Relaxed structures from a DFT study of the reaction Hf* + MoF6(g) → [1 Mo in Hf's place, with 2 F adsorbed]* + HfF4(g) at a top Hf atom (originally bonded to 6 O) on bare monoclinic HfO2(-111)

They can include metastable forms and reference structures, such as a clean host or a free molecule. Learned potentials proposed many of the starting structures, and made any amorphous part.

A slab (F2Hf35MoO72), relaxed in r2SCAN+rVV10 with the first 36 atoms held:
110
Lattice="11.8704 0 0 -4.9449 11.0328 0 0 0 27.5" pbc="T T F"
O 7.925 3.174 6
O 2.319 6.852 6
O -3.286 10.529 6
O 10.59 0.415 6.448
O 4.985 4.093 6.448
O -0.62 7.771 6.448
O 4.385 0.5 6.553
O -1.22 4.177 6.553
O 5.045 7.855 6.553
O 8.164 0.628 6.949
Hf 9.442 2.306 6.904
O 2.559 4.306 6.949
Hf 3.837 5.984 6.904
O -3.046 7.983 6.949
Hf -1.768 9.662 6.904
O 1.771 1.988 7.136
O 8.036 5.665 7.136
O 2.431 9.343 7.136
Hf 3.791 2.556 7.16
Hf -1.815 6.234 7.16
Hf 4.451 9.911 7.16
Hf 6.25 0.095 7.445
Hf 0.579 0.316 7.425
Hf 0.645 3.773 7.445
Hf 6.844 3.994 7.425
Hf 6.91 7.45 7.445
Hf 1.239 7.671 7.425
O 5.826 2.099 7.943
O 0.221 5.776 7.943
O 6.486 9.454 7.943
O -0.571 2.208 8.154
O 5.695 5.886 8.154
O 0.089 9.564 8.154
O 8.513 3.061 8.492
O 2.908 6.738 8.492
O -2.697 10.416 8.492
O 3.728 2.91 9.121
O -1.88 6.54 9.121
O 4.395 10.27 9.138
O 6.642 0.164 9.503
O 1.02 3.83 9.494
O 7.293 7.542 9.489
O 0.234 0.278 9.719
O 6.487 3.942 9.721
O 0.893 7.628 9.727
Hf 5.498 2.025 10.041
Hf -0.098 5.701 10.044
Hf 6.123 9.381 10.027
O 4.223 0.425 10.181
O 4.866 7.789 10.189
Hf -0.298 2.245 10.28
O -1.369 4.093 10.312
Hf 5.991 5.925 10.269
Hf 0.389 9.593 10.276
Hf -2.654 10.862 10.438
Hf 8.512 3.506 10.496
Hf 2.921 7.2 10.523
O -1.576 9.032 10.528
O 9.664 1.68 10.583
O 4.069 5.353 10.594
Hf 2.772 3.808 10.734
Hf -2.845 7.437 10.715
Hf 8.355 0.101 10.793
O 1.761 1.824 11.042
O 8.042 5.493 11.03
O 2.446 9.187 11.063
O 1.635 5.594 11.231
O 7.246 1.931 11.25
O -3.986 9.299 11.27
O 4.443 2.845 11.604
O -1.093 6.639 11.58
O 5.201 10.268 11.642
O 6.069 6.519 12.242
O 0.398 10.026 12.285
O -0.188 2.631 12.463
O -2.335 10.932 12.559
O 8.869 3.584 12.698
O 3.201 7.224 12.668
O -3.17 7.369 12.803
O 2.405 3.652 12.858
O 3.06 11.024 12.881
Hf 1.617 1.637 13.131
O 6.445 3.824 13.29
Hf 7.644 5.474 13.307
Hf 2.104 9.1 13.34
Hf -3.579 9.36 13.323
O -0.031 4.985 13.405
Hf 7.631 2.014 13.524
Hf 2.037 5.645 13.506
Hf -1.142 6.935 13.542
Hf 4.497 3.233 13.562
O 0.832 7.426 13.57
Hf 5.175 10.592 13.598
Mo -1.284 3.595 13.73
O 0.342 0.183 13.767
O 5.655 1.463 13.753
O 9.724 1.566 13.841
O 6.419 8.857 13.835
Hf 5.092 7.161 13.85
Hf -0.463 10.811 13.891
O 4.071 5.237 14.045
O -2.294 5.36 14.232
O -1.726 8.95 14.185
O 3.235 1.658 14.336
O 3.976 9.032 14.297
O 6.617 6.273 14.747
O 1.02 9.927 14.776
O -0.833 3.224 15.296
F 7.717 2.544 15.372
F 1.736 5.539 15.401

A slab (F2Hf35MoO72), relaxed in r2SCAN+rVV10 with the first 36 atoms held:
110
Lattice="11.8704 0 0 -4.9449 11.0328 0 0 0 27.5" pbc="T T F"
O 7.925 3.174 6
O 2.319 6.852 6
O -3.286 10.529 6
O 10.59 0.415 6.448
O 4.985 4.093 6.448
O -0.62 7.771 6.448
O 4.385 0.5 6.553
O -1.22 4.177 6.553
O 5.045 7.855 6.553
O 8.164 0.628 6.949
Hf 9.442 2.306 6.904
O 2.559 4.306 6.949
Hf 3.837 5.984 6.904
O -3.046 7.983 6.949
Hf -1.768 9.662 6.904
O 1.771 1.988 7.136
O 8.036 5.665 7.136
O 2.431 9.343 7.136
Hf 3.791 2.556 7.16
Hf -1.815 6.234 7.16
Hf 4.451 9.911 7.16
Hf 6.25 0.095 7.445
Hf 0.579 0.316 7.425
Hf 0.645 3.773 7.445
Hf 6.844 3.994 7.425
Hf 6.91 7.45 7.445
Hf 1.239 7.671 7.425
O 5.826 2.099 7.943
O 0.221 5.776 7.943
O 6.486 9.454 7.943
O -0.571 2.208 8.154
O 5.695 5.886 8.154
O 0.089 9.564 8.154
O 8.513 3.061 8.492
O 2.908 6.738 8.492
O -2.697 10.416 8.492
O 3.727 2.896 9.137
O -1.888 6.556 9.124
O 4.394 10.252 9.116
O 6.628 0.187 9.497
O 1.029 3.822 9.499
O 7.292 7.513 9.487
O 0.23 0.285 9.708
O 6.499 3.94 9.727
O 0.882 7.621 9.719
Hf 5.473 2.021 10.035
Hf -0.108 5.723 10.038
Hf 6.151 9.369 10.046
O 4.206 0.431 10.206
O 4.879 7.778 10.216
Hf -0.299 2.235 10.257
O -1.361 4.097 10.289
Hf 5.996 5.918 10.271
Hf 0.383 9.597 10.273
Hf 8.536 3.535 10.486
Hf 2.926 7.189 10.509
O -1.559 9.033 10.543
Hf -2.684 10.827 10.473
O 9.652 1.69 10.573
O 4.063 5.334 10.568
Hf 8.37 0.073 10.721
Hf 2.77 3.801 10.755
Hf -2.866 7.472 10.757
O 2.437 9.165 11.015
O 1.74 1.815 11.08
O 8.056 5.498 11.062
O 1.639 5.589 11.234
O -3.986 9.292 11.227
O 7.243 1.947 11.275
O -1.109 6.638 11.578
O 5.175 10.295 11.598
O 4.497 2.869 11.652
O 6.048 6.404 12.261
O 0.445 10.116 12.266
O -0.289 2.619 12.465
O -2.379 10.907 12.627
O 8.926 3.543 12.676
O 3.253 7.214 12.654
O 3.045 10.986 12.766
O 2.381 3.644 12.867
O -3.178 7.409 12.858
Hf 1.593 1.624 13.154
Hf 7.623 1.945 13.349
Hf 7.66 5.499 13.337
Hf 2.108 9.092 13.313
O 0.007 5.024 13.397
O 6.544 3.784 13.549
Hf 2.095 5.654 13.494
Hf -1.117 6.985 13.531
O 0.875 7.423 13.487
O 0.209 0.244 13.638
Hf 4.522 3.219 13.616
O 6.321 8.843 13.63
Hf -3.593 9.386 13.587
Hf 5.106 10.596 13.582
Mo -1.216 3.695 13.699
Hf 5.108 7.193 13.842
O 5.737 1.474 13.936
Hf -0.449 10.78 13.899
O 4.087 5.202 14.062
O -1.508 8.917 14.06
O 9.392 1.46 14.179
O -2.271 5.37 14.239
O 3.267 1.655 14.313
O 3.942 9.043 14.31
O 6.644 6.336 14.758
O 1.061 9.909 14.762
O -0.705 3.15 15.2
F 1.739 5.618 15.383
F -3.597 9.637 15.49

A slab (F2Hf35MoO72), relaxed in r2SCAN+rVV10 with the first 36 atoms held:
110
Lattice="11.8704 0 0 -4.9449 11.0328 0 0 0 27.5" pbc="T T F"
O 7.925 3.174 6
O 2.319 6.852 6
O -3.286 10.529 6
O 10.59 0.415 6.448
O 4.985 4.093 6.448
O -0.62 7.771 6.448
O 4.385 0.5 6.553
O -1.22 4.177 6.553
O 5.045 7.855 6.553
O 8.164 0.628 6.949
Hf 9.442 2.306 6.904
O 2.559 4.306 6.949
Hf 3.837 5.984 6.904
O -3.046 7.983 6.949
Hf -1.768 9.662 6.904
O 1.771 1.988 7.136
O 8.036 5.665 7.136
O 2.431 9.343 7.136
Hf 3.791 2.556 7.16
Hf -1.815 6.234 7.16
Hf 4.451 9.911 7.16
Hf 6.25 0.095 7.445
Hf 0.579 0.316 7.425
Hf 0.645 3.773 7.445
Hf 6.844 3.994 7.425
Hf 6.91 7.45 7.445
Hf 1.239 7.671 7.425
O 5.826 2.099 7.943
O 0.221 5.776 7.943
O 6.486 9.454 7.943
O -0.571 2.208 8.154
O 5.695 5.886 8.154
O 0.089 9.564 8.154
O 8.513 3.061 8.492
O 2.908 6.738 8.492
O -2.697 10.416 8.492
O 3.734 2.9 9.134
O -1.88 6.549 9.116
O 4.395 10.246 9.127
O 6.64 0.187 9.507
O 1.029 3.833 9.5
O 7.292 7.532 9.491
O 0.234 0.285 9.727
O 6.498 3.938 9.721
O 0.878 7.619 9.722
Hf 5.482 2.032 10.031
Hf -0.092 5.703 10.038
Hf 6.137 9.373 10.027
O 4.215 0.434 10.175
O 4.869 7.782 10.203
Hf -0.299 2.248 10.319
O -1.373 4.096 10.253
Hf 5.985 5.92 10.27
Hf 0.379 9.592 10.272
Hf 8.549 3.526 10.475
Hf 2.916 7.183 10.521
Hf -2.668 10.892 10.468
O 9.636 1.672 10.563
O 4.063 5.342 10.579
O -1.572 9.038 10.559
Hf 8.369 0.066 10.741
Hf -2.84 7.443 10.708
Hf 2.764 3.798 10.76
O 8.04 5.485 11.047
O 2.428 9.162 11.032
O 1.749 1.849 11.078
O 1.622 5.586 11.248
O 7.256 1.953 11.293
O -3.991 9.306 11.254
O 4.514 2.867 11.637
O -1.114 6.591 11.581
O 5.19 10.257 11.625
O 6.048 6.465 12.257
O 0.411 10.103 12.265
O -0.313 2.597 12.42
O -2.368 10.943 12.584
O 8.979 3.576 12.721
O 3.223 7.198 12.67
O -3.181 7.408 12.78
O 3.038 10.982 12.792
O 2.432 3.683 12.851
Hf 1.517 1.719 13.224
Hf 7.651 1.95 13.342
Hf 7.657 5.497 13.316
Hf 2.082 9.091 13.325
Hf -3.6 9.384 13.312
O 0.823 7.441 13.432
O 6.56 3.773 13.501
Hf 2.063 5.657 13.532
Hf -1.152 6.999 13.528
Hf 4.528 3.219 13.598
O -0.03 5.021 13.635
Hf 5.143 10.563 13.598
O 0.273 0.142 13.71
O 6.392 8.829 13.821
O 5.769 1.462 13.92
Mo -1.277 3.644 13.871
Hf 5.09 7.153 13.865
Hf -0.483 10.822 13.878
O 9.505 1.457 14.08
O 4.099 5.201 14.069
O -2.323 5.47 14.186
O -1.727 8.98 14.185
O 3.309 1.656 14.286
O 3.949 9.026 14.294
F 0.607 2.732 14.729
O 6.631 6.289 14.759
O 0.992 9.887 14.759
F 1.908 5.942 15.426
O 10.252 3.427 15.489

A slab (F2Hf35MoO72), relaxed in r2SCAN+rVV10 with the first 36 atoms held:
110
Lattice="11.8704 0 0 -4.9449 11.0328 0 0 0 27.5" pbc="T T F"
O 7.925 3.174 6
O 2.319 6.852 6
O -3.286 10.529 6
O 10.59 0.415 6.448
O 4.985 4.093 6.448
O -0.62 7.771 6.448
O 4.385 0.5 6.553
O -1.22 4.177 6.553
O 5.045 7.855 6.553
O 8.164 0.628 6.949
Hf 9.442 2.306 6.904
O 2.559 4.306 6.949
Hf 3.837 5.984 6.904
O -3.046 7.983 6.949
Hf -1.768 9.662 6.904
O 1.771 1.988 7.136
O 8.036 5.665 7.136
O 2.431 9.343 7.136
Hf 3.791 2.556 7.16
Hf -1.815 6.234 7.16
Hf 4.451 9.911 7.16
Hf 6.25 0.095 7.445
Hf 0.579 0.316 7.425
Hf 0.645 3.773 7.445
Hf 6.844 3.994 7.425
Hf 6.91 7.45 7.445
Hf 1.239 7.671 7.425
O 5.826 2.099 7.943
O 0.221 5.776 7.943
O 6.486 9.454 7.943
O -0.571 2.208 8.154
O 5.695 5.886 8.154
O 0.089 9.564 8.154
O 8.513 3.061 8.492
O 2.908 6.738 8.492
O -2.697 10.416 8.492
O 3.739 2.904 9.136
O -1.877 6.547 9.115
O 4.388 10.234 9.132
O 6.646 0.192 9.513
O 1.032 3.835 9.498
O 7.279 7.535 9.487
O 0.232 0.269 9.725
O 6.49 3.933 9.73
O 0.887 7.618 9.727
Hf 5.485 2.04 10.036
Hf -0.102 5.695 10.04
Hf 6.135 9.37 10.021
O 4.225 0.433 10.179
O 4.869 7.774 10.246
Hf -0.298 2.229 10.304
O -1.368 4.095 10.251
Hf 5.979 5.91 10.266
Hf 0.383 9.592 10.27
Hf 8.56 3.547 10.513
Hf 2.911 7.175 10.526
Hf -2.659 10.887 10.461
O 9.621 1.671 10.554
O 4.043 5.34 10.58
O -1.565 9.037 10.552
Hf -2.842 7.441 10.693
Hf 8.369 0.075 10.756
Hf 2.749 3.782 10.76
O 1.795 1.833 11.045
O 8.023 5.51 11.018
O 2.432 9.163 11.055
O -3.986 9.294 11.247
O 7.248 1.964 11.319
O 1.597 5.575 11.274
O 4.494 2.876 11.649
O -1.105 6.614 11.583
O 5.191 10.256 11.62
O -0.288 2.465 12.332
O 6.028 6.371 12.287
O 0.412 10.088 12.269
O -2.383 10.931 12.583
O 8.928 3.686 12.749
O 3.169 7.187 12.688
O -3.188 7.364 12.751
O 3.063 11.007 12.831
O 2.356 3.653 12.868
Hf 1.492 1.675 13.208
Hf 7.68 2.027 13.341
Hf 7.618 5.496 13.349
Hf 2.077 9.1 13.328
Hf -3.6 9.352 13.299
Hf 1.998 5.619 13.517
Hf -1.155 6.995 13.536
O 0.801 7.423 13.514
Hf 4.499 3.207 13.609
O 6.514 3.784 13.57
O -0.343 4.992 13.65
Hf 5.154 10.522 13.583
O 0.279 0.074 13.747
O 6.371 8.774 13.745
O 5.77 1.469 13.874
Hf 5.044 7.127 13.862
Hf -0.479 10.835 13.871
O 9.61 1.476 14.031
Mo -1.105 3.299 14.078
O 4.012 5.199 14.076
O -1.724 8.973 14.158
O 3.295 1.647 14.292
O 3.94 9.01 14.305
F -2.573 5.981 14.64
O 0.357 2.58 14.787
O 6.549 6.262 14.784
O 0.988 9.897 14.762
O 9.763 3.634 15.397
F 1.678 5.626 15.408
